Relaxed structures: amorphous B62N38 at 2.510 g/cm³

A learned potential made each cell by melting and quenching, and DFT then relaxed it at 0 K.

A cell of the glass, at a fixed density (B62N38), relaxed in r2SCAN+rVV10:
100
Lattice="9.2658 0 0 0 9.2658 0 0 0 9.2658" pbc="T T T"
N 1.246 0.051 0.304
B 1.256 5.433 0.425
B 3.101 7.167 0.495
B 2.657 0.537 0.641
N 0.522 2.52 0.645
N 7.954 0.626 0.744
N 3.029 1.936 0.67
B 2.009 2.979 0.682
N 2.362 4.374 0.686
B 0.692 7.822 0.802
B 4.451 2.338 0.899
B 8.712 3.586 0.95
N 9.104 4.975 0.884
N 1.669 6.843 0.856
N 5.492 1.317 1.014
B 6.908 1.71 0.985
B 3.738 4.741 0.996
B 5.623 6.64 0.987
N 3.619 8.738 1.004
B 5.136 9.159 1.03
B 0.22 0.973 1.14
N 7.309 3.124 1.098
N 4.829 3.757 1.077
N 8.536 7.447 1.073
B 7.495 8.453 1.083
B 6.252 4.123 1.247
B 8.17 6.011 1.249
N 6.092 8.132 1.24
N 4.059 6.189 1.339
N 6.694 5.569 1.716
N 0.513 0.518 2.586
B 3.586 8.805 2.568
B 3.518 6.455 2.753
N 3.066 0.741 3.18
B 6.58 5.329 3.301
N 4.009 7.71 3.277
B 8.689 0.099 3.503
B 1.651 0.521 3.451
B 1.214 5.152 3.502
N 2.587 5.705 3.539
N 1.091 3.703 3.866
B 9.116 6.089 4.013
B 3.813 1.322 4.251
N 5.26 1.374 4.315
B 5.163 5.143 4.296
B 5.791 2.721 4.407
B 7.816 4.764 4.357
B 8.707 7.686 4.444
B 6.287 0.337 4.53
B 7.816 1.055 4.477
B 7.494 2.869 4.483
N 4.846 3.798 4.655
B 4.576 7.717 4.712
B 2.102 3.384 4.789
N 6.01 8.207 4.758
N 1.393 0.197 4.904
B 9.108 3.564 4.876
B 2.917 5.842 5.054
N 4.407 6.186 5.115
B 9.161 9.229 5.131
N 2.99 2.208 5.158
B 8.909 5.124 5.518
B 0.483 6.681 5.565
B 6.94 7.562 5.638
N 3.764 8.637 5.588
B 2.328 8.478 5.706
B 8.317 2.216 5.774
B 3.824 3.387 5.819
N 2.571 4.467 5.812
B 1.884 1.342 5.902
N 1.982 6.981 5.908
B 8.601 7.939 6.142
N 6.537 6.368 6.433
B 0.643 2.313 6.453
B 5.06 5.893 6.47
B 7.546 5.223 6.604
B 3.875 0.05 6.814
B 6.995 2.671 6.916
B 5.38 4.31 7.019
B 1.602 4.508 7.005
B 9.103 5.935 7.018
N 2.392 0.308 7.096
N 4.503 3.128 7.101
B 5.422 2.015 7.182
N 6.806 4.083 7.168
N 5.063 0.605 7.421
B 8.539 1.665 7.41
B 2.187 6.662 7.401
B 9.008 9.141 7.353
N 1.097 3.315 7.499
B 6.345 0.028 7.592
B 7.584 8.209 7.558
N 1.153 5.723 7.864
B 4.55 6.54 7.866
B 6.694 6.885 7.854
B 1.243 0.06 7.999
N 3.267 7.021 8.277
B 7.752 0.48 8.367
B 0.273 2.594 8.351
N 5.687 6.452 8.782

A cell of the glass, at a fixed density (B62N38), relaxed in r2SCAN+rVV10:
100
Lattice="9.2658 0 0 0 9.2658 0 0 0 9.2658" pbc="T T T"
B 7.212 2.508 0.048
N 5.781 2.87 0.002
B 2.484 5.848 0.003
B 8.429 8.14 0.009
N 2.348 7.268 0.13
B 2.766 0.64 0.204
N 3.48 1.866 0.307
B 0.737 3.379 0.25
B 0.749 5.21 0.346
B 0.303 0.064 0.504
B 6.678 6.26 0.575
B 3.268 8.332 0.608
B 2.252 4.31 0.657
B 4.856 2.178 0.896
N 7.704 7.197 0.916
N 7.488 1.402 1.046
N 4.501 8.004 1.324
N 9.227 5.398 1.576
N 5.723 5.81 1.625
N 0.308 2.915 1.706
N 0.307 0.379 1.935
B 4.586 6.624 1.86
B 8.607 6.667 1.892
B 8.765 1.609 2.007
N 2.52 3.934 2.109
N 5.32 1.838 2.237
B 8.724 4.212 2.298
B 6.701 1.147 2.419
B 1.603 2.916 2.519
B 5.944 4.651 2.462
B 5.093 8.729 2.497
N 7.229 4.087 2.571
N 3.534 6.138 2.748
B 0.645 8.481 2.683
B 3.582 4.652 2.818
N 2.042 8.281 2.871
N 6.517 9.026 2.937
N 9.053 7.361 3.082
B 2.769 0.181 3.238
N 4.818 4.043 3.241
B 2.538 6.971 3.348
N 7.897 1.819 3.352
B 4.987 2.585 3.432
N 4.143 9.134 3.47
B 2.116 1.736 3.645
B 7.751 3.308 3.67
B 0.366 6.558 4.14
B 7.215 8.456 4.075
B 9.088 4.173 4.259
N 1.736 6.533 4.486
B 4.673 0.464 4.642
B 8.357 1.189 4.599
N 6.589 7.269 4.64
N 5.019 1.841 4.761
B 0.81 2.934 4.924
N 8.734 5.686 4.9
N 2.059 2.194 5.009
N 8.179 9.149 5.022
B 7.287 6.109 5.071
B 5.279 7.313 5.269
B 8.008 3.337 5.504
N 8.93 2.124 5.586
N 4.624 8.679 5.744
B 2.056 6.176 5.858
N 6.435 5.348 5.957
B 4.975 5.833 5.961
B 5.529 2.17 6.119
B 9.259 4.895 6.149
B 2.334 1.6 6.306
B 6.655 3.917 6.315
B 3.196 8.352 6.345
N 1.412 4.992 6.432
B 4.084 4.474 6.495
N 2.331 0.169 6.579
B 8.553 9.058 6.566
N 2.925 6.973 6.668
N 5.249 3.45 6.836
B 2.459 4.067 6.846
B 5.589 9.068 6.82
N 6.145 1.089 6.866
B 9.023 1.514 6.989
B 8.192 4.07 7.149
B 0.99 0.08 7.366
N 2.203 2.639 7.389
B 7.174 5.305 7.386
B 3.935 6.187 7.491
B 7.49 0.892 7.562
N 6.138 8.006 7.591
B 0.001 7.809 7.716
B 7.573 8.356 7.814
B 5.46 6.783 7.893
B 0.928 2.104 8.195
B 5.09 3.71 8.329
B 8.63 3.029 8.368
B 3.583 4.632 8.477
N 6.41 5.784 8.481
B 1.056 6.96 8.734
N 1.303 0.714 8.839
B 2.755 2.956 8.816
B 7.734 0.483 9.176

A cell of the glass, at a fixed density (B62N38), relaxed in r2SCAN+rVV10:
100
Lattice="9.2658 0 0 0 9.2658 0 0 0 9.2658" pbc="T T T"
N 1.025 3.185 0.082
B 3.736 2.444 0.192
N 7.061 0.621 0.346
B 2.378 3.683 0.263
N 0.275 9.183 0.342
B 8.534 0.944 0.378
N 6.239 3.038 0.433
B 4.849 3.718 0.384
N 4.749 5.117 0.446
B 1.622 0.462 0.536
B 5.863 6.011 0.507
B 9.095 2.525 0.736
B 0.002 7.798 0.787
B 7.465 3.813 0.885
N 4.511 1.329 0.954
B 6.036 1.555 1.046
B 7.425 5.578 0.988
N 2.525 8.988 1.366
B 3.916 0.184 1.545
N 0.623 7.365 2.003
B 2.03 7.743 1.996
B 8.489 3.154 2.15
N 4.769 8.629 2.425
N 7.866 5.71 2.524
N 3.005 6.791 2.488
N 6.493 1.335 2.64
B 8.014 1.659 2.693
B 0.754 3.669 2.701
N 1.163 5.042 2.724
B 4.379 7.234 2.676
B 6.111 9.098 2.7
B 2.558 5.425 2.782
B 0.115 6.163 2.825
B 6.809 6.739 2.88
N 5.415 6.264 2.982
N 7.146 8.163 3.034
N 3.567 4.417 3.109
B 5.019 4.818 3.11
N 1.683 2.607 3.201
N 6.05 3.857 3.228
B 7.547 4.245 3.191
N 9.013 0.764 3.274
B 3.098 3.069 3.379
B 1.165 1.222 3.497
B 5.828 2.418 3.63
B 8.175 8.893 3.82
N 4.092 2.096 3.909
N 2.142 0.355 4.214
B 3.426 0.912 4.443
N 9.11 6.539 4.428
N 8.252 4.25 4.624
B 2.056 8.264 4.958
N 6.14 2.199 5.107
B 8.222 5.632 5.119
N 3.4 7.585 5.144
B 0.897 7.066 5.17
N 8.012 9.004 5.244
B 4.719 2.032 5.436
B 9.071 3.485 5.414
B 4.568 8.359 5.387
B 3.36 6.2 5.574
N 5.82 7.76 5.555
N 4.23 0.547 5.687
B 9.067 0.588 5.779
B 5.862 6.359 5.809
N 8.668 2.062 5.908
N 4.623 5.553 5.907
B 7.117 2.07 6.069
B 1.808 5.718 6.14
B 7.011 8.442 6.073
N 7.203 5.865 6.165
B 1.357 0.169 6.319
N 3.893 3.014 6.393
B 2.397 2.948 6.509
B 1.168 4.12 6.492
B 4.766 4.263 6.542
B 0.42 2.594 6.974
B 3.75 0.461 7.156
B 1.759 1.544 7.242
B 1.237 6.877 7.204
B 2.251 8.214 7.191
N 5.901 4.14 7.385
B 7.04 5.018 7.361
N 6.726 1.869 7.464
N 7.084 8.693 7.482
B 3.442 2.006 7.739
B 1.531 5.256 7.811
N 3.577 8.405 7.762
B 6.954 0.636 8.16
B 6.257 2.97 8.171
B 0.285 3.999 8.203
B 0.154 6.333 8.316
B 4.23 7.343 8.516
B 6.917 7.739 8.582
B 8.134 5.055 8.671
N 2.551 4.946 8.825
B 2.036 1.94 9
B 3.656 5.792 9.038
N 5.624 7.244 8.987
B 8.165 6.763 9.201
